Relaxed surfaces of InVW8 (I4/mmm)

Miller indices refer to the conventional cell with roughly a = 3.2 Å, c = 66.4 Å. A slab's termination, or an adsorbate's site, needn't be the most stable one. Unless it was free, the lattice is the bulk crystal's, which may come from another functional.

A (001) slab (2 In, 2 V and 16 W atoms), relaxed in r2SCAN:
20
Lattice="3.1655 0 0 0 3.1655 0 0 0 44.997" pbc="T T F"
In 0 0 7.468
V 1.583 1.583 9.176
W 0 0 10.618
W 1.583 1.583 12.205
W 0 0 13.785
W 1.583 1.583 15.365
W 0 0 16.954
W 1.583 1.583 18.536
W 0 0 20.123
W 1.583 1.583 21.705
W 0 0 23.293
W 1.583 1.583 24.874
W 0 0 26.461
W 1.583 1.583 28.043
W 0 0 29.632
W 1.583 1.583 31.212
W 0 0 32.792
W 1.583 1.583 34.379
V 0 0 35.821
In 1.583 1.583 37.528

A (110) slab (10 In, 10 V and 80 W atoms), relaxed in r2SCAN:
100
Lattice="4.4766 0 0 -2.2383 33.1976 0 0 0 23.6933" pbc="T T F"
In 0 1.507 7.256
In 2.238 31.691 7.257
V 2.238 3.446 7.411
W 0 7.969 7.438
W 2.238 9.526 7.433
W 0 11.094 7.426
W 2.238 12.664 7.425
W 0 14.241 7.424
W 2.238 15.811 7.423
W 0 17.387 7.423
W 2.238 18.957 7.424
W 0 20.534 7.425
W 2.238 22.104 7.426
W 0 23.672 7.433
W 2.238 25.229 7.438
V 0 29.752 7.411
W 0 4.873 7.461
W 2.238 6.406 7.469
W 0 26.792 7.469
W 2.238 28.325 7.461
In 2.238 1.529 9.554
V 0 3.374 9.562
W 2.238 4.791 9.629
W 0 6.379 9.612
W 2.238 7.955 9.609
W 0 9.528 9.601
W 2.238 11.102 9.599
W 0 12.67 9.595
W 2.238 14.244 9.595
W 0 15.812 9.593
W 2.238 17.385 9.593
W 0 18.954 9.595
W 2.238 20.528 9.595
W 0 22.096 9.599
W 2.238 23.67 9.601
W 0 25.243 9.609
W 2.238 26.818 9.612
W 0 28.406 9.629
V 2.238 29.823 9.563
In 0 31.669 9.554
In 0 1.483 11.847
V 2.238 3.32 11.847
W 0 4.741 11.847
W 2.238 6.355 11.847
W 0 7.938 11.847
W 2.238 9.518 11.847
W 0 11.095 11.847
W 2.238 12.667 11.847
W 0 14.241 11.847
W 2.238 15.812 11.847
W 0 17.386 11.847
W 2.238 18.957 11.847
W 0 20.531 11.847
W 2.238 22.102 11.847
W 0 23.68 11.847
W 2.238 25.259 11.847
W 0 26.842 11.847
W 2.238 28.457 11.847
V 0 29.878 11.847
In 2.238 31.714 11.847
In 2.238 1.529 14.139
V 0 3.374 14.131
W 2.238 4.791 14.064
W 0 6.379 14.081
W 2.238 7.955 14.084
W 0 9.528 14.092
W 2.238 11.102 14.095
W 0 12.67 14.099
W 2.238 14.244 14.098
W 0 15.812 14.1
W 2.238 17.385 14.1
W 0 18.954 14.098
W 2.238 20.528 14.099
W 0 22.096 14.095
W 2.238 23.67 14.092
W 0 25.243 14.084
W 2.238 26.818 14.081
W 0 28.406 14.065
V 2.238 29.823 14.131
In 0 31.669 14.139
W 0 4.873 16.232
W 2.238 6.406 16.224
W 0 26.792 16.224
W 2.238 28.325 16.233
V 2.238 3.446 16.283
W 0 7.969 16.255
W 2.238 9.526 16.26
W 0 11.094 16.268
W 2.238 12.664 16.269
W 0 14.241 16.269
W 2.238 15.811 16.27
W 0 17.387 16.27
W 2.238 18.957 16.269
W 0 20.534 16.269
W 2.238 22.104 16.268
W 0 23.672 16.26
W 2.238 25.229 16.255
V 0 29.752 16.283
In 0 1.507 16.437
In 2.238 31.691 16.437

A (112) slab (10 In, 10 V and 80 W atoms), relaxed in r2SCAN:
100
Lattice="4.4766 0 0 0 33.2729 0 0 0 25.7084" pbc="T T F"
In 0 2.069 6.843
V 2.238 3.624 7.375
W 0 5.013 7.509
W 2.238 6.516 7.65
W 0 8.059 7.756
W 2.238 9.598 7.882
W 0 11.156 8
W 2.238 12.715 8.129
W 0 14.284 8.256
W 2.238 15.846 8.379
W 0 17.413 8.504
W 2.238 18.977 8.633
W 0 20.548 8.762
W 2.238 22.113 8.889
W 0 23.677 9.027
In 2.238 1.349 9.189
W 2.238 25.23 9.159
W 0 26.784 9.323
W 2.238 28.311 9.444
In 2.238 31.601 9.447
V 0 3.288 9.51
V 0 29.721 9.53
W 2.238 4.709 9.679
W 0 6.287 9.799
W 2.238 7.854 9.926
W 0 9.418 10.048
W 2.238 10.982 10.171
W 0 12.542 10.294
W 2.238 14.106 10.421
W 0 15.668 10.544
W 2.238 17.232 10.669
W 0 18.794 10.797
W 2.238 20.361 10.924
W 0 21.923 11.055
W 2.238 23.491 11.186
W 0 25.059 11.325
W 2.238 26.628 11.46
In 0 1.207 11.58
W 0 28.212 11.617
V 2.238 3.018 11.735
V 2.238 29.626 11.679
In 0 31.468 11.809
W 0 4.454 11.878
W 2.238 6.061 12.019
W 0 7.64 12.153
W 2.238 9.213 12.284
W 0 10.783 12.412
W 2.238 12.348 12.539
W 0 13.914 12.666
W 2.238 15.478 12.791
W 0 17.044 12.916
W 2.238 18.608 13.041
W 0 20.175 13.168
W 2.238 21.739 13.295
W 0 23.31 13.422
W 2.238 24.883 13.554
W 0 26.461 13.687
W 2.238 28.069 13.828
In 2.238 1.055 13.897
V 0 2.896 14.027
V 0 29.505 13.971
W 2.238 4.311 14.089
In 2.238 31.315 14.125
W 0 5.894 14.246
W 2.238 7.464 14.381
W 0 9.032 14.52
W 2.238 10.599 14.652
W 0 12.162 14.783
W 2.238 13.728 14.909
W 0 15.291 15.038
W 2.238 16.855 15.163
W 0 18.417 15.286
W 2.238 19.981 15.413
W 0 21.541 15.535
W 2.238 23.104 15.659
W 0 24.669 15.781
W 2.238 26.236 15.907
W 0 27.814 16.027
V 2.238 2.801 16.176
V 2.238 29.235 16.196
In 0 0.922 16.258
W 0 4.211 16.262
W 2.238 5.738 16.383
W 0 7.292 16.547
In 0 31.174 16.516
W 2.238 8.845 16.68
W 0 10.41 16.817
W 2.238 11.975 16.945
W 0 13.546 17.074
W 2.238 15.11 17.203
W 0 16.677 17.328
W 2.238 18.239 17.451
W 0 19.808 17.578
W 2.238 21.367 17.706
W 0 22.925 17.825
W 2.238 24.464 17.95
W 0 26.008 18.056
W 2.238 27.51 18.197
V 0 28.899 18.331
In 2.238 30.454 18.862

A (114) slab (10 In, 10 V and 80 W atoms), relaxed in r2SCAN with the first 42 atoms held:
100
Lattice="4.4766 0 0 2.2383 33.498 0 0 0 27.6565" pbc="T T F"
W 4.477 15.364 11.504
W 2.238 16.938 11.716
In 4.477 0.859 11.806
W 4.477 18.505 11.927
V 2.238 2.667 12.05
W 2.238 20.078 12.14
W 4.477 4.075 12.24
W 4.477 21.645 12.351
W 2.238 5.648 12.452
W 2.238 23.22 12.563
W 4.477 7.216 12.664
W 4.477 24.786 12.774
W 2.238 8.782 12.875
W 2.238 26.355 12.986
W 4.477 10.357 13.087
W 4.477 27.928 13.198
W 2.238 11.924 13.299
V 2.238 29.336 13.388
W 4.477 13.498 13.511
In 4.477 31.144 13.632
W 2.238 15.064 13.722
W 4.477 16.639 13.934
In 2.238 0.56 14.025
W 2.238 18.205 14.146
V 4.477 2.367 14.269
W 4.477 19.779 14.358
W 2.238 3.775 14.458
W 2.238 21.346 14.569
W 4.477 5.349 14.671
W 4.477 22.921 14.782
W 2.238 6.917 14.882
W 2.238 24.487 14.993
W 4.477 8.483 15.093
W 4.477 26.055 15.204
W 2.238 10.058 15.306
W 2.238 27.629 15.416
W 4.477 11.625 15.517
V 4.477 29.037 15.606
W 2.238 13.199 15.729
W 4.477 14.765 15.94
In 2.238 30.844 15.85
W 2.238 16.34 16.153
In 4.477 1.936 7.094
V 2.238 3.502 7.661
W 4.477 4.877 7.903
W 2.238 6.38 8.106
W 4.477 7.915 8.302
W 2.238 9.447 8.51
W 4.477 10.997 8.715
W 2.238 12.549 8.929
W 4.477 14.114 9.146
W 2.238 15.674 9.359
In 2.238 1.387 9.509
W 4.477 17.239 9.573
V 4.477 3.082 9.804
W 2.238 18.802 9.787
W 2.238 4.473 10.042
W 4.477 20.376 9.998
W 4.477 6.034 10.246
W 2.238 21.941 10.207
W 4.477 23.504 10.419
W 2.238 7.582 10.454
W 2.238 25.055 10.624
W 4.477 9.138 10.66
W 2.238 10.694 10.869
W 4.477 26.609 10.855
W 4.477 12.25 11.076
W 2.238 28.134 11.057
V 4.477 29.547 11.205
W 2.238 13.811 11.29
In 2.238 31.383 11.283
In 4.477 0.319 16.373
W 4.477 17.892 16.367
V 2.238 2.156 16.451
W 4.477 3.569 16.599
W 2.238 19.454 16.58
W 2.238 5.094 16.802
W 4.477 21.009 16.787
W 4.477 6.648 17.033
W 2.238 22.565 16.997
W 2.238 8.2 17.238
W 4.477 24.122 17.202
W 4.477 9.763 17.449
W 2.238 25.669 17.411
W 4.477 27.23 17.614
W 2.238 11.328 17.659
W 4.477 12.902 17.87
V 2.238 28.622 17.852
W 2.238 14.465 18.083
In 4.477 30.316 18.148
W 4.477 16.029 18.297
W 2.238 17.589 18.511
W 4.477 19.154 18.727
W 2.238 20.706 18.941
W 4.477 22.257 19.146
W 2.238 23.788 19.355
W 4.477 25.323 19.55
W 2.238 26.826 19.754
V 4.477 28.201 19.995
In 2.238 29.766 20.562

A (107) slab (8 In, 8 V and 64 W atoms, net moment 0.4 μB), relaxed in r2SCAN with the first 27 atoms held:
80
Lattice="3.1655 0 0 -1.5827 34.9975 0 0 0 25.7645" pbc="T T F"
V 0 29.367 11.338
In 1.583 34.388 11.345
W 1.583 4.475 11.373
W 0 9.484 11.376
W 1.583 14.491 11.378
W 0 19.504 11.383
W 1.583 24.512 11.386
W 0 2.468 12.372
W 1.583 7.476 12.374
W 0 12.49 12.379
W 1.583 17.497 12.382
W 0 22.511 12.387
W 1.583 27.519 12.389
V 1.583 0.62 13.423
W 0 5.475 13.375
W 1.583 10.483 13.378
W 0 15.496 13.383
W 1.583 20.503 13.385
W 0 25.512 13.388
In 1.583 30.597 13.416
V 0 28.365 14.34
In 1.583 33.386 14.347
W 1.583 3.473 14.376
W 0 8.482 14.379
W 1.583 13.489 14.381
W 0 18.502 14.386
W 1.583 23.51 14.388
V 1.583 2.853 7.413
W 0 7.446 7.547
In 1.583 32.641 7.515
W 1.583 12.439 7.562
W 0 17.447 7.566
W 1.583 22.448 7.567
W 0 27.472 7.59
In 0 0.497 8.244
V 0 30.251 8.207
W 1.583 5.562 8.382
W 0 10.558 8.37
W 1.583 15.559 8.375
W 0 20.563 8.376
W 1.583 25.555 8.385
W 0 3.513 9.375
W 1.583 8.511 9.355
W 0 13.515 9.357
W 1.583 18.521 9.36
W 0 23.529 9.36
W 1.583 28.511 9.409
V 1.583 1.637 10.409
W 0 6.494 10.387
W 1.583 11.491 10.388
W 0 16.501 10.391
W 1.583 21.505 10.395
W 0 26.498 10.407
In 1.583 31.55 10.374
W 0 1.481 15.341
W 1.583 6.486 15.358
W 0 11.485 15.369
W 1.583 16.49 15.374
W 0 21.492 15.375
W 1.583 26.494 15.388
W 0 4.479 16.391
W 1.583 9.467 16.4
W 0 14.469 16.402
W 1.583 19.467 16.409
W 0 24.456 16.375
In 1.583 29.509 16.521
V 0 34.625 16.511
W 1.583 2.467 17.345
In 1.583 32.338 17.255
W 0 7.432 17.382
W 1.583 12.426 17.386
W 0 17.425 17.389
W 1.583 22.408 17.39
V 0 27.198 17.429
W 0 0.55 18.119
W 1.583 5.556 18.191
W 0 10.541 18.197
W 1.583 15.537 18.198
W 0 20.538 18.209
W 1.583 25.463 18.198

A (116) slab (10 In, 10 V and 80 W atoms), relaxed in r2SCAN with the first 58 atoms held:
100
Lattice="4.4766 0 0 0 33.8699 0 0 0 29.5142" pbc="T T F"
In 0 0.554 11.758
W 0 11.941 11.778
W 0 23.261 11.784
V 2.238 2.341 12.119
W 2.238 13.498 12.092
W 2.238 24.81 12.097
W 0 3.734 12.401
W 0 15.047 12.406
W 0 26.361 12.411
W 2.238 5.29 12.716
W 2.238 16.604 12.721
W 2.238 27.917 12.725
W 0 6.841 13.03
W 0 18.153 13.034
V 0 29.31 13.007
W 2.238 8.39 13.343
W 2.238 19.71 13.349
In 2.238 31.098 13.369
W 0 9.947 13.658
W 0 21.26 13.662
In 2.238 0.11 13.952
W 2.238 11.497 13.971
W 2.238 22.817 13.977
V 0 1.898 14.313
W 0 13.054 14.286
W 0 24.366 14.291
W 2.238 3.29 14.595
W 2.238 14.603 14.6
W 2.238 25.917 14.605
W 0 4.846 14.91
W 0 16.16 14.915
W 0 27.473 14.919
W 2.238 6.397 15.223
W 2.238 17.71 15.228
V 2.238 28.866 15.201
W 0 7.946 15.537
W 0 19.266 15.543
In 0 30.654 15.563
W 2.238 9.504 15.852
W 2.238 20.816 15.856
In 0 33.536 16.146
W 0 11.054 16.165
W 0 22.373 16.171
V 2.238 1.454 16.507
W 2.238 12.61 16.48
W 2.238 23.923 16.485
W 0 2.847 16.789
W 0 14.159 16.794
W 0 25.474 16.798
W 2.238 4.402 17.104
W 2.238 15.717 17.108
W 2.238 27.03 17.113
W 0 5.953 17.417
W 0 17.266 17.422
V 0 28.422 17.395
W 2.238 7.503 17.731
W 2.238 18.822 17.737
In 2.238 30.21 17.756
In 0 1.971 7.044
V 2.238 3.444 7.8
W 0 4.792 8.13
W 2.238 6.282 8.428
W 0 7.803 8.719
W 2.238 9.32 9.029
W 0 10.856 9.337
In 2.238 1.208 9.489
W 2.238 12.394 9.656
V 0 2.869 9.912
W 0 13.944 9.977
W 2.238 4.258 10.239
W 2.238 15.49 10.29
W 0 5.805 10.54
W 0 17.042 10.603
W 2.238 7.339 10.848
W 2.238 18.595 10.919
W 0 8.877 11.153
W 0 20.156 11.23
W 2.238 10.416 11.466
W 2.238 21.708 11.538
W 0 9.055 17.976
W 0 20.348 18.049
W 2.238 10.607 18.284
W 2.238 21.886 18.362
W 0 12.168 18.596
W 0 23.424 18.666
W 2.238 13.721 18.911
W 2.238 24.959 18.975
W 0 15.273 19.225
W 0 26.506 19.275
W 2.238 16.82 19.537
V 2.238 27.894 19.602
W 0 18.37 19.858
In 0 29.555 20.026
W 2.238 19.907 20.177
W 0 21.443 20.485
W 2.238 22.96 20.795
W 0 24.482 21.086
W 2.238 25.972 21.384
V 0 27.319 21.714
In 2.238 28.793 22.47

A (105) slab (8 In, 8 V and 64 W atoms, net moment 0.1 μB), relaxed in r2SCAN with the first 31 atoms held:
80
Lattice="3.1655 0 0 -1.5827 34.1278 0 0 0 26.8993" pbc="T T F"
In 1.583 28.293 11.202
W 1.583 15.154 11.323
W 1.583 2.094 11.464
W 0 23.226 11.621
W 0 10.166 11.762
In 1.583 31.154 11.883
W 1.583 18.237 12.058
W 1.583 5.171 12.198
V 0 26.152 12.318
W 0 13.249 12.497
W 0 0.183 12.636
W 1.583 21.319 12.793
W 1.583 8.254 12.933
W 0 16.331 13.231
W 0 3.266 13.371
W 1.583 24.403 13.528
W 1.583 11.337 13.668
V 0 32.561 13.846
W 0 19.415 13.966
W 0 6.349 14.106
In 1.583 27.559 14.281
W 1.583 14.42 14.403
W 1.583 1.36 14.544
W 0 22.492 14.7
W 0 9.432 14.841
In 1.583 30.42 14.963
W 1.583 17.503 15.138
W 1.583 4.436 15.277
V 0 25.418 15.397
W 0 12.515 15.576
W 1.583 33.576 15.715
W 1.583 25.823 7.632
V 1.583 0.254 7.66
W 1.583 12.715 7.696
W 0 20.822 7.995
W 0 7.774 8.145
In 1.583 29.131 8.228
W 1.583 15.89 8.407
W 1.583 2.802 8.518
W 0 23.982 8.579
In 1.583 32.04 8.643
W 0 10.945 8.671
W 1.583 19.031 8.968
W 1.583 5.967 9.109
V 0 26.891 9.147
W 0 14.003 9.373
W 0 0.948 9.579
W 1.583 22.052 9.7
W 1.583 8.999 9.837
W 0 17.068 10.111
W 0 4.031 10.26
W 1.583 25.136 10.481
W 1.583 12.065 10.602
V 0 33.295 10.751
W 0 20.136 10.904
W 0 7.084 11.042
W 1.583 20.572 15.852
W 1.583 7.527 15.999
W 0 15.603 16.296
W 0 2.544 16.434
W 1.583 23.632 16.597
W 1.583 10.595 16.786
W 0 18.662 17.064
V 0 31.817 17.074
W 0 5.609 17.206
W 1.583 13.662 17.526
In 1.583 26.707 17.471
W 1.583 0.631 17.626
W 0 21.684 17.772
W 0 8.638 17.936
In 1.583 29.593 17.966
W 1.583 16.719 18.228
W 1.583 3.677 18.363
W 0 11.776 18.491
V 0 24.442 18.501
W 1.583 32.859 18.604
W 1.583 19.882 18.768
W 1.583 6.84 18.908
W 0 14.947 19.202
W 0 1.881 19.33

A (107) slab (8 In, 8 V and 64 W atoms), relaxed in r2SCAN with the first 34 atoms held:
80
Lattice="3.1655 0 0 -1.5827 34.9975 0 0 0 26.768" pbc="T T F"
V 1.583 1.622 11.424
W 0 6.477 11.376
W 1.583 11.485 11.379
W 0 16.499 11.383
W 1.583 21.505 11.386
W 0 26.514 11.389
In 1.583 31.599 11.417
V 0 29.367 12.341
In 1.583 34.388 12.348
W 1.583 4.475 12.377
W 0 9.484 12.379
W 1.583 14.491 12.382
W 0 19.504 12.387
W 1.583 24.512 12.389
W 0 2.468 13.375
W 1.583 7.476 13.378
W 0 12.49 13.383
W 1.583 17.497 13.385
W 0 22.511 13.39
W 1.583 27.519 13.393
V 1.583 0.62 14.427
W 0 5.475 14.379
W 1.583 10.483 14.381
W 0 15.496 14.386
W 1.583 20.503 14.389
W 0 25.512 14.391
In 1.583 30.597 14.42
V 0 28.365 15.344
W 1.583 3.473 15.379
W 0 8.482 15.382
W 1.583 13.489 15.385
W 0 18.502 15.389
W 1.583 23.51 15.392
In 1.583 33.386 15.351
W 0 4.505 7.569
W 1.583 9.433 7.559
W 0 14.397 7.555
V 1.583 2.772 8.332
W 0 7.565 8.373
W 1.583 12.542 8.372
W 0 17.496 8.546
In 1.583 32.614 8.524
W 1.583 22.456 8.556
W 0 27.493 8.582
V 0 30.253 9.231
In 0 0.466 9.264
W 1.583 15.524 9.337
W 1.583 5.522 9.388
W 0 10.504 9.355
W 0 20.579 9.369
W 1.583 25.573 9.38
W 1.583 18.516 10.342
W 0 3.484 10.378
W 1.583 8.488 10.397
W 0 13.484 10.392
W 0 23.538 10.357
W 1.583 28.523 10.415
W 0 1.464 16.353
W 1.583 6.449 16.411
W 0 11.471 16.426
W 1.583 16.503 16.376
W 0 21.499 16.371
W 1.583 26.503 16.39
W 0 4.414 17.388
W 1.583 9.408 17.399
W 0 14.463 17.431
W 1.583 19.484 17.413
W 0 24.466 17.379
In 1.583 29.521 17.504
V 0 34.731 17.537
W 1.583 2.493 18.186
W 0 7.531 18.211
W 1.583 12.491 18.222
In 1.583 32.37 18.244
W 0 17.445 18.395
W 1.583 22.422 18.394
V 0 27.215 18.436
W 1.583 15.591 19.213
W 0 20.555 19.209
W 1.583 25.482 19.198

A (105) slab (8 In, 8 V and 64 W atoms), relaxed in r2SCAN with the first 30 atoms held:
80
Lattice="3.1655 0 0 -1.5827 34.1278 0 0 0 26.7584" pbc="T T F"
W 0 22.351 11.184
W 0 9.285 11.324
In 1.583 30.496 11.499
W 1.583 17.356 11.621
W 1.583 4.296 11.761
W 0 25.428 11.918
W 0 12.368 12.059
In 1.583 33.356 12.181
W 1.583 20.439 12.355
W 1.583 7.373 12.495
V 0 28.354 12.615
W 0 15.451 12.794
W 0 2.385 12.933
W 1.583 23.522 13.09
W 1.583 10.456 13.23
W 0 18.533 13.528
W 0 5.468 13.668
W 1.583 26.605 13.825
W 1.583 13.539 13.965
V 1.583 0.636 14.143
W 0 21.617 14.263
W 0 8.551 14.403
In 1.583 29.761 14.578
W 1.583 16.622 14.7
W 1.583 3.562 14.841
W 0 24.694 14.997
W 0 11.634 15.138
In 1.583 32.622 15.26
W 1.583 19.705 15.435
W 1.583 6.639 15.574
W 0 19.911 7.553
W 0 6.87 7.679
W 1.583 28.026 7.927
V 1.583 2.317 7.964
W 1.583 14.963 7.993
W 0 23.065 8.265
W 0 10.046 8.411
W 1.583 18.135 8.534
In 1.583 31.309 8.514
W 1.583 5.103 8.685
W 0 26.189 8.865
In 0 0.061 8.998
W 0 13.166 8.962
W 1.583 21.187 9.234
W 1.583 8.143 9.37
V 0 29.095 9.449
W 0 16.191 9.691
W 0 3.153 9.856
W 1.583 24.246 9.975
W 1.583 11.205 10.114
W 0 19.255 10.461
W 0 6.208 10.6
W 1.583 27.327 10.776
W 1.583 14.271 10.902
V 1.583 1.378 11.058
V 0 27.612 15.7
W 0 14.719 15.857
W 0 1.663 15.983
W 1.583 22.781 16.159
W 1.583 9.735 16.297
W 0 17.784 16.644
W 0 4.744 16.782
W 1.583 25.836 16.902
W 1.583 12.799 17.067
V 0 34.023 17.31
W 0 20.846 17.389
W 0 7.802 17.525
W 1.583 15.824 17.796
In 1.583 28.932 17.758
W 1.583 2.801 17.893
W 0 23.886 18.073
W 0 10.855 18.224
In 1.583 31.81 18.245
W 1.583 18.94 18.347
W 1.583 5.923 18.493
W 0 0.965 18.832
W 0 14.027 18.765
V 0 26.675 18.791
W 1.583 22.119 19.079
W 1.583 9.079 19.205
